Relaxed surfaces of Al3Hf7B20 (P6/mmm)

Miller indices refer to the conventional cell with roughly a = 3.1 Å, c = 34.4 Å. A slab's termination, or an adsorbate's site, needn't be the most stable one. Unless it was free, the lattice is the bulk crystal's, which may come from another functional.

A (0001) slab with Al beyond the crystal's formula (4 Al, 20 B and 7 Hf atoms), relaxed in r2SCAN:
31
Lattice="3.0926 0 0 -1.5463 2.6783 0 0 0 49.4192" pbc="T T F"
Al 0 0 7.38
B 1.546 0.893 9.149
B 0 1.786 9.149
Al 0 0 10.771
B 1.546 0.893 12.39
B 0 1.786 12.39
Hf 0 0 14.214
B 1.546 0.893 15.947
B 0 1.786 15.947
Hf 0 0 17.692
B 1.546 0.893 19.449
B 0 1.786 19.449
Hf 0 0 21.206
B 1.546 0.893 22.959
B 0 1.786 22.959
Hf 0 0 24.71
B 1.546 0.893 26.461
B 0 1.786 26.461
Hf 0 0 28.213
B 1.546 0.893 29.971
B 0 1.786 29.971
Hf 0 0 31.727
B 1.546 0.893 33.472
B 0 1.786 33.472
Hf 0 0 35.205
B 1.546 0.893 37.029
B 0 1.786 37.029
Al 0 0 38.648
B 1.546 0.893 40.271
B 0 1.786 40.271
Al 0 0 42.04

A (0001) slab with Al3B4 beyond the crystal's formula (6 Al, 24 B and 7 Hf atoms), relaxed in r2SCAN:
37
Lattice="3.0926 0 0 -1.5463 2.6783 0 0 0 55.9938" pbc="T T F"
Al 0 0 7.41
B 1.546 0.893 9.165
B 0 1.786 9.165
Al 0 0 10.767
B 1.546 0.893 12.434
B 0 1.786 12.434
Al 0 0 14.07
B 1.546 0.893 15.68
B 0 1.786 15.68
Hf 0 0 17.503
B 1.546 0.893 19.238
B 0 1.786 19.238
Hf 0 0 20.982
B 1.546 0.893 22.738
B 0 1.786 22.738
Hf 0 0 24.495
B 1.546 0.893 26.247
B 0 1.786 26.247
Hf 0 0 27.997
B 1.546 0.893 29.747
B 0 1.786 29.747
Hf 0 0 31.499
B 1.546 0.893 33.255
B 0 1.786 33.255
Hf 0 0 35.011
B 1.546 0.893 36.756
B 0 1.786 36.756
Hf 0 0 38.49
B 1.546 0.893 40.314
B 0 1.786 40.314
Al 0 0 41.924
B 1.546 0.893 43.56
B 0 1.786 43.56
Al 0 0 45.226
B 1.546 0.893 46.829
B 0 1.786 46.829
Al 0 0 48.584

A (0001) slab (6 Al, 40 B and 14 Hf atoms), relaxed in r2SCAN:
60
Lattice="3.0926 0 0 0 5.3566 0 0 0 49.4192" pbc="T T F"
Al 0 0 7.666
B 1.546 0.9 9.221
B 0 1.779 9.162
B 0 3.577 9.162
B 1.546 4.457 9.221
Al 1.546 2.678 10.677
Al 0 0 10.786
B 1.546 0.898 12.404
B 0 1.793 12.397
B 0 3.564 12.397
B 1.546 4.459 12.404
Hf 0 0 14.206
Hf 1.546 2.678 14.218
B 1.546 0.892 15.947
B 0 1.785 15.947
B 0 3.571 15.947
B 1.546 4.464 15.947
Hf 0 0 17.693
Hf 1.546 2.678 17.692
B 1.546 0.893 19.449
B 0 1.786 19.449
B 0 3.571 19.449
B 1.546 4.464 19.449
Hf 0 0 21.205
Hf 1.546 2.678 21.205
B 1.546 0.893 22.958
B 0 1.786 22.958
B 0 3.571 22.958
B 1.546 4.464 22.958
Hf 0 0 24.709
Hf 1.546 2.678 24.71
B 1.546 0.893 26.461
B 0 1.786 26.461
B 0 3.571 26.461
B 1.546 4.464 26.461
Hf 0 0 28.214
Hf 1.546 2.678 28.214
B 1.546 0.893 29.971
B 0 1.785 29.97
B 0 3.571 29.97
B 1.546 4.464 29.971
Hf 0 0 31.727
Hf 1.546 2.678 31.726
B 1.546 0.893 33.473
B 0 1.786 33.472
B 0 3.571 33.472
B 1.546 4.464 33.473
Hf 0 0 35.201
Hf 1.546 2.678 35.214
B 1.546 0.886 37.022
B 0 1.781 37.015
B 0 3.576 37.015
B 1.546 4.471 37.022
Al 1.546 2.678 38.634
Al 0 0 38.742
B 0 1.779 40.198
B 0 3.578 40.198
B 1.546 0.899 40.257
B 1.546 4.458 40.257
Al 1.546 2.678 41.753

A (0001) slab with Al2B16Hf7 beyond the crystal's formula (5 Al, 36 B and 14 Hf atoms), relaxed in r2SCAN:
55
Lattice="3.0926 0 0 -1.5463 2.6783 0 0 0 77.264" pbc="T T F"
Al 0 0 7.464
B 1.546 0.893 9.13
B 0 1.786 9.13
Hf 0 0 10.932
B 1.546 0.893 12.667
B 0 1.786 12.667
Hf 0 0 14.412
B 1.546 0.893 16.17
B 0 1.786 16.17
Hf 0 0 17.927
B 1.546 0.893 19.678
B 0 1.786 19.678
Hf 0 0 21.429
B 1.546 0.893 23.18
B 0 1.786 23.18
Hf 0 0 24.933
B 1.546 0.893 26.689
B 0 1.786 26.689
Hf 0 0 28.444
B 1.546 0.893 30.189
B 0 1.786 30.189
Hf 0 0 31.926
B 1.546 0.893 33.748
B 0 1.786 33.748
Al 0 0 35.346
B 1.546 0.893 36.994
B 0 1.786 36.994
Al 0 0 38.632
B 1.546 0.893 40.27
B 0 1.786 40.27
Al 0 0 41.918
B 1.546 0.893 43.516
B 0 1.786 43.516
Hf 0 0 45.338
B 1.546 0.893 47.075
B 0 1.786 47.075
Hf 0 0 48.82
B 1.546 0.893 50.575
B 0 1.786 50.575
Hf 0 0 52.331
B 1.546 0.893 54.084
B 0 1.786 54.084
Hf 0 0 55.835
B 1.546 0.893 57.586
B 0 1.786 57.586
Hf 0 0 59.337
B 1.546 0.893 61.094
B 0 1.786 61.094
Hf 0 0 62.852
B 1.546 0.893 64.597
B 0 1.786 64.597
Hf 0 0 66.332
B 1.546 0.893 68.134
B 0 1.786 68.134
Al 0 0 69.8

A (0001) slab with AlB4 beyond the crystal's formula (4 Al, 24 B and 7 Hf atoms), relaxed in r2SCAN:
35
Lattice="3.0926 0 0 -1.5463 2.6783 0 0 0 52.6988" pbc="T T F"
B 1.552 0.591 7.458
B 1.552 2.376 7.504
Al 0.005 1.483 8.803
B 1.551 0.588 10.865
B 0.005 1.481 10.92
Al 1.551 2.373 12.387
B 1.548 0.588 14.024
B 0.002 1.48 14.059
Hf 1.548 2.373 15.858
B 1.548 0.587 17.587
B 0.001 1.48 17.592
Hf 1.548 2.373 19.334
B 1.547 0.587 21.089
B 0.001 1.48 21.091
Hf 1.547 2.373 22.847
B 1.547 0.587 24.599
B 0 1.48 24.599
Hf 1.546 2.373 26.349
B 1.546 0.587 28.1
B 0 1.48 28.1
Hf 1.546 2.373 29.851
B 1.546 0.587 31.609
B -0.001 1.48 31.608
Hf 1.545 2.373 33.365
B 1.545 0.587 35.112
B -0.001 1.48 35.106
Hf 1.545 2.372 36.841
B -0.002 1.479 38.64
B 1.545 0.586 38.675
Al 1.542 2.369 40.312
B 1.541 0.582 41.833
B -0.005 1.474 41.779
Al -0.006 1.475 43.896
B 1.54 0.582 45.241
B 1.54 2.368 45.195

A (0001) slab with Al4B8 beyond the crystal's formula (10 Al, 48 B and 14 Hf atoms), relaxed in r2SCAN:
72
Lattice="3.0926 0 0 0 5.3566 0 0 0 55.9938" pbc="T T F"
Al 0 0 7.637
B 1.546 0.897 9.235
B 0 1.78 9.158
B 0 3.576 9.158
B 1.546 4.46 9.235
Al 1.546 2.678 10.658
Al 0 0 10.772
B 1.546 0.897 12.438
B 0 1.789 12.427
B 0 3.568 12.427
B 1.546 4.46 12.438
Al 0 0 14.078
Al 1.546 2.678 14.057
B 1.546 0.893 15.678
B 0 1.787 15.671
B 0 3.57 15.671
B 1.546 4.464 15.678
Hf 0 0 17.5
Hf 1.546 2.678 17.501
B 1.546 0.893 19.236
B 0 1.785 19.235
B 0 3.571 19.235
B 1.546 4.464 19.236
Hf 0 0 20.981
Hf 1.546 2.678 20.98
B 1.546 0.893 22.737
B 0 1.785 22.737
B 0 3.571 22.737
B 1.546 4.464 22.737
Hf 0 0 24.493
Hf 1.546 2.678 24.493
B 1.546 0.893 26.246
B 0 1.785 26.246
B 0 3.571 26.246
B 1.546 4.464 26.246
Hf 0 0 27.997
Hf 1.546 2.678 27.997
B 1.546 0.893 29.748
B 0 1.785 29.748
B 0 3.571 29.748
B 1.546 4.464 29.748
Hf 0 0 31.501
Hf 1.546 2.678 31.501
B 1.546 0.893 33.257
B 0 1.785 33.257
B 0 3.571 33.257
B 1.546 4.464 33.257
Hf 0 0 35.013
Hf 1.546 2.678 35.013
B 1.546 0.893 36.757
B 0 1.785 36.758
B 0 3.571 36.758
B 1.546 4.464 36.757
Hf 0 0 38.494
Hf 1.546 2.678 38.493
B 1.546 0.893 40.316
B 0 1.787 40.322
B 0 3.57 40.322
B 1.546 4.464 40.316
Al 0 0 41.916
Al 1.546 2.678 41.937
B 1.546 0.897 43.555
B 0 1.789 43.566
B 0 3.568 43.566
B 1.546 4.46 43.555
Al 0 0 45.222
Al 1.546 2.678 45.335
B 1.546 0.897 46.759
B 0 1.78 46.835
B 0 3.576 46.835
B 1.546 4.46 46.759
Al 0 0 48.357
